Relaxed structures: P42/nmc HfO2(001) on P63mc AlN(10-10)

6 cells of HfO2(001) on 5 of AlN(10-10), with [110] along [0001]; the film is strained by +2.5% and −1.4% in the plane and +0.0% along its normal. The learned potential PET-MAD placed the film on the substrate, for up to three pairs of terminations. DFT then relaxed up to 6 Å on each side of the interface, with the rest of the substrate held and the rest of the film rigid, and the same atoms of each slab alone.

The interface (70 Al, 42 Hf, 70 N and 84 O atoms), relaxed in r2SCAN+rVV10:
266
Lattice="0 4.9718 0 -15.5079 0 0 0 0 50.4" pbc="T T F"
N -12.408 3.088 7.125
N -9.306 3.088 7.125
N -6.205 3.088 7.125
N -3.103 3.088 7.125
N -0.002 3.088 7.125
Al -12.409 4.838 7.321
Al -9.308 4.838 7.321
Al -6.206 4.838 7.321
Al -3.104 4.838 7.321
Al -0.003 4.838 7.321
Al -13.958 2.504 7.891
Al -10.856 2.504 7.891
Al -7.755 2.504 7.891
Al -4.653 2.504 7.891
Al -1.552 2.504 7.891
N -13.96 0.605 7.954
N -10.858 0.605 7.954
N -7.757 0.605 7.954
N -4.655 0.605 7.954
N -1.553 0.605 7.954
N -13.958 3.065 9.764
N -10.857 3.065 9.764
N -7.755 3.065 9.764
N -4.654 3.065 9.764
N -1.552 3.065 9.764
Al -13.958 4.949 9.8
Al -10.857 4.949 9.8
Al -7.755 4.949 9.8
Al -4.654 4.949 9.8
Al -1.552 4.949 9.8
Al -12.407 2.49 10.647
Al -9.306 2.49 10.647
Al -6.204 2.49 10.647
Al -3.103 2.49 10.647
Al -0.001 2.49 10.647
N -12.408 0.586 10.651
N -9.306 0.586 10.651
N -6.205 0.586 10.651
N -3.103 0.586 10.651
N -0.002 0.586 10.651
N -12.406 3.066 12.445
N -9.305 3.066 12.445
N -6.203 3.066 12.445
N -3.102 3.066 12.445
N 0 3.066 12.445
Al -12.406 4.963 12.445
Al -9.305 4.963 12.445
Al -6.203 4.963 12.445
Al -3.102 4.963 12.445
Al 0 4.963 12.445
N -13.957 0.58 13.34
N -10.855 0.58 13.34
N -7.754 0.58 13.34
N -4.652 0.58 13.34
N -1.551 0.58 13.34
Al -13.957 2.478 13.34
Al -10.855 2.478 13.34
Al -7.754 2.478 13.34
Al -4.652 2.478 13.34
Al -1.551 2.478 13.34
N -13.957 3.066 15.131
N -10.855 3.066 15.131
N -7.754 3.066 15.131
N -4.652 3.066 15.131
N -1.551 3.066 15.131
Al -13.957 4.963 15.131
Al -10.855 4.963 15.131
Al -7.754 4.963 15.131
Al -4.652 4.963 15.131
Al -1.551 4.963 15.131
N -12.406 0.58 16.026
N -9.305 0.58 16.026
N -6.203 0.58 16.026
N -3.102 0.58 16.026
N 0 0.58 16.026
Al -12.406 2.478 16.026
Al -9.305 2.478 16.026
Al -6.203 2.478 16.026
Al -3.102 2.478 16.026
Al 0 2.478 16.026
N -12.406 3.066 17.817
N -9.305 3.066 17.817
N -6.203 3.066 17.817
N -3.102 3.066 17.817
N 0 3.066 17.817
Al -12.406 4.963 17.817
Al -9.305 4.963 17.817
Al -6.203 4.963 17.817
Al -3.102 4.963 17.817
Al 0 4.963 17.817
N -13.957 0.58 18.712
N -10.855 0.58 18.712
N -7.754 0.58 18.712
N -4.652 0.58 18.712
N -1.551 0.58 18.712
Al -13.957 2.478 18.712
Al -10.855 2.478 18.712
Al -7.754 2.478 18.712
Al -4.652 2.478 18.712
Al -1.551 2.478 18.712
Al -7.736 0.015 20.518
N -1.571 3.048 20.493
N -13.942 3.073 20.487
N -10.881 3.077 20.485
N -7.739 3.083 20.514
N -4.648 3.06 20.523
Al -1.577 4.943 20.495
Al -13.929 4.966 20.498
Al -10.875 4.97 20.508
Al -4.645 4.964 20.538
N -15.502 0.578 21.318
Al -9.319 2.495 21.344
Al 0.001 2.462 21.314
N -9.33 0.606 21.356
N -6.189 0.605 21.439
Al -3.11 2.437 21.43
Al -12.411 2.492 21.4
N -3.089 0.535 21.463
N -12.404 0.589 21.483
Al -6.188 2.508 21.455
Al -9.287 0.037 23.14
N -9.391 3.111 23.097
N -0.005 3.059 23.069
Al -15.506 4.931 23.055
N -3.07 2.962 23.236
N -12.423 3.099 23.198
Al -12.429 0.033 23.338
Al -6.232 0.08 23.284
N -6.19 3.142 23.279
Al -3.055 4.867 23.308
N -7.831 0.709 24.015
Al -1.471 2.282 23.959
Al -10.867 2.443 24.018
Al -7.836 2.536 23.981
Al -14.015 2.581 24
N -1.425 0.401 24.103
N -14.064 0.712 24.117
N -4.603 0.581 24.194
Al -4.661 2.49 24.245
N -10.799 0.556 24.274
O -8.407 3.436 25.534
O -14.097 3.511 25.592
O -0.933 2.272 25.706
O -11.056 3.009 25.694
O -3.888 3.459 25.708
Hf -15.28 0.381 25.928
O -5.938 1.9 25.911
Hf -9.891 4.737 26.112
Hf -4.843 0.228 26.323
Hf -12.692 2.961 26.925
Hf -2.321 2.987 26.935
Hf -7.38 2.605 27.024
O -13.849 1.214 27.171
O -8.717 1.043 27.286
O -3.445 1.248 27.295
O -1.016 4.51 27.452
O -6.192 4.217 27.658
O -11.358 4.452 27.698
O -8.816 3.68 28.26
O -11.641 1.936 28.401
O -13.886 3.836 28.362
O -3.588 3.915 28.367
O -1.292 2.018 28.466
O -6.449 1.744 28.64
Hf -7.872 0.331 29.141
Hf -12.883 0.485 29.083
Hf -2.545 0.538 29.132
Hf -10.38 3.1 29.442
Hf -15.458 3.133 29.472
Hf -5.169 3.138 29.467
O -14.156 1.666 30.167
O -9.018 1.656 30.191
O -3.784 1.715 30.196
O -1.252 4.473 30.317
O -11.644 4.441 30.36
O -6.47 4.458 30.362
O -9.045 4.218 30.871
O -3.88 4.231 30.932
O -11.415 1.999 30.988
O -1.037 2.039 31.003
O -14.232 4.204 30.951
O -6.157 2.088 31.063
Hf -15.29 0.739 31.94
Hf -10.121 0.739 31.94
Hf -4.952 0.739 31.94
Hf -12.706 3.225 31.94
Hf -7.536 3.225 31.94
Hf -2.367 3.225 31.94
O -13.995 1.979 32.966
O -8.825 1.979 32.966
O -3.656 1.979 32.966
O -11.41 4.465 32.966
O -6.24 4.465 32.966
O -1.071 4.465 32.966
O -11.409 1.979 33.49
O -6.239 1.979 33.49
O -1.07 1.979 33.49
O -13.993 4.465 33.49
O -8.824 4.465 33.49
O -3.655 4.465 33.49
Hf -12.705 0.738 34.517
Hf -7.536 0.738 34.517
Hf -2.367 0.738 34.517
Hf -15.29 3.224 34.517
Hf -10.12 3.224 34.517
Hf -4.951 3.224 34.517
O -13.994 1.984 35.543
O -8.825 1.984 35.543
O -3.655 1.984 35.543
O -11.409 4.47 35.543
O -6.24 4.47 35.543
O -1.071 4.47 35.543
O -11.41 1.984 36.067
O -6.241 1.984 36.067
O -1.071 1.984 36.067
O -13.995 4.47 36.067
O -8.825 4.47 36.067
O -3.656 4.47 36.067
Hf -15.29 0.739 37.094
Hf -10.121 0.739 37.094
Hf -4.952 0.739 37.094
Hf -12.706 3.225 37.094
Hf -7.536 3.225 37.094
Hf -2.367 3.225 37.094
O -13.988 1.974 38.094
O -8.819 1.974 38.094
O -3.65 1.974 38.094
O -11.403 4.46 38.094
O -6.234 4.46 38.094
O -1.065 4.46 38.094
O -11.405 1.978 38.714
O -6.236 1.978 38.714
O -1.066 1.978 38.714
O -13.99 4.464 38.714
O -8.82 4.464 38.714
O -3.651 4.464 38.714
Hf -12.713 0.746 39.701
Hf -7.543 0.746 39.701
Hf -2.374 0.746 39.701
Hf -15.297 3.232 39.701
Hf -10.128 3.232 39.701
Hf -4.959 3.232 39.701
O -13.979 2.011 40.663
O -8.81 2.011 40.663
O -3.641 2.011 40.663
O -11.395 4.497 40.663
O -6.226 4.497 40.663
O -1.056 4.497 40.663
O -11.386 2.015 41.416
O -6.216 2.015 41.416
O -1.047 2.015 41.416
O -13.97 4.5 41.416
O -8.801 4.5 41.416
O -3.632 4.5 41.416
Hf -15.267 0.768 42.336
Hf -10.098 0.768 42.336
Hf -4.929 0.768 42.336
Hf -12.683 3.254 42.336
Hf -7.513 3.254 42.336
Hf -2.344 3.254 42.336
O -13.978 2.015 43.27
O -8.809 2.015 43.27
O -3.639 2.015 43.27
O -11.393 4.501 43.27
O -6.224 4.501 43.27
O -1.055 4.501 43.27

The strained slab of P42/nmc HfO2(001) alone (42 Hf and 84 O atoms), relaxed in r2SCAN+rVV10:
126
Lattice="0 4.9718 0 -15.5079 0 0 0 0 30.72" pbc="T T F"
O -8.056 3.761 6.52
O -5.697 1.424 6.574
O -10.986 3.694 6.615
O -0.869 1.933 6.681
O -3.292 4.144 6.651
O -13.812 4.768 6.739
Hf -9.474 4.641 7.489
Hf -6.958 2.507 7.56
Hf -4.526 0.27 7.67
Hf -15.127 0.847 7.739
Hf -2.086 3.036 7.747
Hf -12.545 3.683 7.803
O -8.453 1.309 8.23
O -3.34 1.65 8.546
O -5.859 3.954 8.486
O -13.887 2.222 8.552
O -0.819 4.389 8.6
O -11.16 4.816 8.917
O -11.45 2.344 9.215
O -8.659 3.935 9.244
O -6.072 1.586 9.338
O -0.891 1.905 9.378
O -3.453 4.181 9.371
O -13.82 4.651 9.364
Hf -7.633 0.625 10.203
Hf -12.515 0.982 10.201
Hf -15.148 3.328 10.238
Hf -2.302 0.717 10.269
Hf -4.981 3.132 10.298
Hf -10.248 3.349 10.427
O -8.997 1.811 11.12
O -3.811 1.717 11.23
O -6.444 4.248 11.19
O -1.207 4.253 11.243
O -14.025 1.9 11.271
O -11.564 4.574 11.428
O -11.397 2.069 11.835
O -6.433 1.802 11.889
O -1.278 1.762 11.926
O -3.91 4.213 11.927
O -14.204 4.299 11.928
O -8.952 4.37 11.871
Hf -15.302 0.746 12.882
Hf -10.132 0.746 12.882
Hf -4.963 0.746 12.882
Hf -12.717 3.232 12.882
Hf -7.548 3.232 12.882
Hf -2.378 3.232 12.882
O -14.006 1.986 13.909
O -8.836 1.986 13.909
O -3.667 1.986 13.909
O -11.421 4.472 13.909
O -6.252 4.472 13.909
O -1.083 4.472 13.909
O -11.42 1.986 14.432
O -6.25 1.986 14.432
O -1.081 1.986 14.432
O -14.005 4.472 14.432
O -8.835 4.472 14.432
O -3.666 4.472 14.432
Hf -12.716 0.745 15.46
Hf -7.547 0.745 15.46
Hf -2.378 0.745 15.46
Hf -15.301 3.231 15.46
Hf -10.132 3.231 15.46
Hf -4.963 3.231 15.46
O -14.005 1.992 16.486
O -8.836 1.992 16.486
O -3.667 1.992 16.486
O -11.421 4.477 16.486
O -6.251 4.477 16.486
O -1.082 4.477 16.486
O -11.421 1.991 17.01
O -6.252 1.991 17.01
O -1.083 1.991 17.01
O -14.006 4.477 17.01
O -8.837 4.477 17.01
O -3.667 4.477 17.01
Hf -15.302 0.746 18.037
Hf -10.132 0.746 18.037
Hf -4.963 0.746 18.037
Hf -12.717 3.232 18.037
Hf -7.548 3.232 18.037
Hf -2.378 3.232 18.037
O -13.999 1.981 19.036
O -8.83 1.981 19.036
O -3.661 1.981 19.036
O -11.415 4.467 19.036
O -6.245 4.467 19.036
O -1.076 4.467 19.036
O -11.416 1.985 19.657
O -6.247 1.985 19.657
O -1.078 1.985 19.657
O -14.001 4.471 19.657
O -8.832 4.471 19.657
O -3.662 4.471 19.657
Hf -12.724 0.753 20.643
Hf -7.555 0.753 20.643
Hf -2.385 0.753 20.643
Hf -15.309 3.239 20.643
Hf -10.139 3.239 20.643
Hf -4.97 3.239 20.643
O -13.991 2.018 21.606
O -8.822 2.018 21.606
O -3.652 2.018 21.606
O -11.406 4.504 21.606
O -6.237 4.504 21.606
O -1.068 4.504 21.606
O -11.397 2.022 22.359
O -6.228 2.022 22.359
O -1.058 2.022 22.359
O -13.982 4.508 22.359
O -8.812 4.508 22.359
O -3.643 4.508 22.359
Hf -15.279 0.775 23.278
Hf -10.109 0.775 23.278
Hf -4.94 0.775 23.278
Hf -12.694 3.261 23.278
Hf -7.525 3.261 23.278
Hf -2.356 3.261 23.278
O -13.989 2.022 24.213
O -8.82 2.022 24.213
O -3.651 2.022 24.213
O -11.405 4.508 24.213
O -6.235 4.508 24.213
O -1.066 4.508 24.213
